Relaxed structures: P63/mmc La(0001) on Fm-3m HfC(100)

7 cells of La(0001) on 8 of HfC(100), with [1-100] along [011]; the film is strained by +0.9% and −0.2% in the plane and −0.3% along its normal. The learned potential PET-MAD placed the film on the substrate, for up to three pairs of terminations. DFT then relaxed up to 6 Å on each side of the interface, with the rest of the substrate held and the rest of the film rigid, and the same atoms of each slab alone.

The interface (C40Hf40La28), relaxed in r2SCAN+rVV10:
108
Lattice="-6.5507 0 0 -3.2753 -13.1014 0 0 0 33.6" pbc="T T F"
C -8.19 -11.466 6.547
C -4.915 -11.466 6.547
C -8.19 -8.191 6.547
C -4.915 -8.191 6.547
C -4.915 -4.916 6.547
C -1.639 -4.916 6.547
C -4.915 -1.641 6.547
C -1.639 -1.641 6.547
Hf -6.551 -9.826 6.628
Hf -3.276 -9.826 6.628
Hf -6.551 -6.551 6.628
Hf -3.276 -6.551 6.628
Hf -6.551 -3.276 6.628
Hf -3.276 -3.276 6.628
Hf -3.276 0 6.628
Hf -0.001 0 6.628
C -6.553 -9.828 8.831
C -3.277 -9.828 8.831
C -6.553 -6.553 8.831
C -3.277 -6.553 8.831
C -6.553 -3.278 8.831
C -3.277 -3.278 8.831
C -3.277 -0.002 8.831
C -0.002 -0.002 8.831
Hf -8.188 -11.463 8.886
Hf -4.913 -11.463 8.886
Hf -8.188 -8.188 8.886
Hf -4.913 -8.188 8.886
Hf -4.913 -4.912 8.886
Hf -1.637 -4.912 8.886
Hf -4.913 -1.637 8.886
Hf -1.637 -1.637 8.886
C -8.188 -11.464 11.163
C -4.913 -11.464 11.163
Hf -6.551 -9.826 11.163
Hf -3.275 -9.826 11.163
C -8.188 -8.188 11.163
C -4.913 -8.188 11.163
Hf -6.551 -6.551 11.163
Hf -3.275 -6.551 11.163
C -4.913 -4.913 11.163
C -1.638 -4.913 11.163
Hf -6.551 -3.275 11.163
Hf -3.275 -3.275 11.163
C -4.913 -1.638 11.163
C -1.638 -1.638 11.163
Hf -3.275 0 11.163
Hf 0 0 11.163
Hf -8.188 -11.464 13.447
Hf -4.913 -11.458 13.45
Hf -4.913 -4.913 13.449
Hf -4.913 -1.638 13.437
Hf -1.637 -1.639 13.439
C -6.552 -9.827 13.513
C -3.273 -9.827 13.51
Hf -8.188 -8.192 13.458
Hf -4.913 -8.185 13.459
C -6.549 -6.551 13.512
C -3.276 -6.551 13.511
Hf -1.637 -4.919 13.452
C -6.547 -3.276 13.498
C -3.277 -3.276 13.497
C -6.547 0 13.496
C -3.277 0.001 13.496
Hf -6.542 -9.839 15.712
Hf -3.276 -9.833 15.709
Hf -6.55 -6.546 15.712
Hf -3.269 -6.54 15.71
Hf -6.556 -3.267 15.686
Hf -3.265 -3.265 15.682
Hf -3.264 -0.01 15.679
Hf -0.007 -0.011 15.681
C -4.914 -11.466 15.849
C -1.636 -4.914 15.85
C -1.637 -1.638 15.837
C -8.193 -11.477 15.912
C -8.191 -8.197 15.881
C -4.917 -8.182 15.878
C -4.915 -4.901 15.902
C -4.913 -1.637 15.908
La -1.659 -1.651 18.419
La -8.151 -12.622 18.475
La -4.836 -11.277 18.477
La -8.157 -8.788 18.483
La -4.838 -7.652 18.495
La -1.62 -5.139 18.471
La -4.865 -3.842 18.481
La -6.64 -5.63 21.439
La -6.562 -1.826 21.442
La -3.342 -11.125 21.468
La -6.617 -9.411 21.471
La -3.356 -7.36 21.508
La -3.308 -0.008 21.547
La -3.305 -3.685 21.553
La -5.431 -11.29 24.478
La -8.706 -9.418 24.478
La -5.431 -7.547 24.478
La -2.156 -5.675 24.478
La -5.431 -3.803 24.478
La -2.156 -1.932 24.478
La -5.431 -0.06 24.478
La -7.633 -11.282 27.236
La -4.358 -9.41 27.236
La -7.633 -7.538 27.236
La -4.358 -5.667 27.236
La -1.083 -3.795 27.236
La -4.358 -1.924 27.236
La -1.083 -0.052 27.236

The strained slab of P63/mmc La(0001) alone (La28), relaxed in r2SCAN+rVV10:
28
Lattice="-6.5507 0 0 -3.2753 -13.1014 0 0 0 22.4" pbc="T T F"
La -5.072 -11.69 6.814
La -8.348 -9.818 6.814
La -5.072 -7.946 6.814
La -1.797 -6.075 6.814
La -5.072 -4.203 6.814
La -1.797 -2.331 6.814
La -5.072 -0.46 6.814
La -9.464 -11.703 9.67
La -6.189 -9.832 9.67
La -2.914 -7.96 9.67
La -6.189 -6.088 9.67
La -2.914 -4.217 9.67
La -6.189 -2.345 9.67
La -2.914 -0.473 9.67
La -5.02 -11.714 12.743
La -8.295 -9.842 12.743
La -5.02 -7.971 12.743
La -1.745 -6.099 12.743
La -5.02 -4.228 12.743
La -1.745 -2.356 12.743
La -5.02 -0.484 12.743
La -7.223 -11.706 15.501
La -3.947 -9.834 15.501
La -7.223 -7.963 15.501
La -3.947 -6.091 15.501
La -7.223 -4.22 15.501
La -3.947 -2.348 15.501
La -0.672 -0.476 15.501
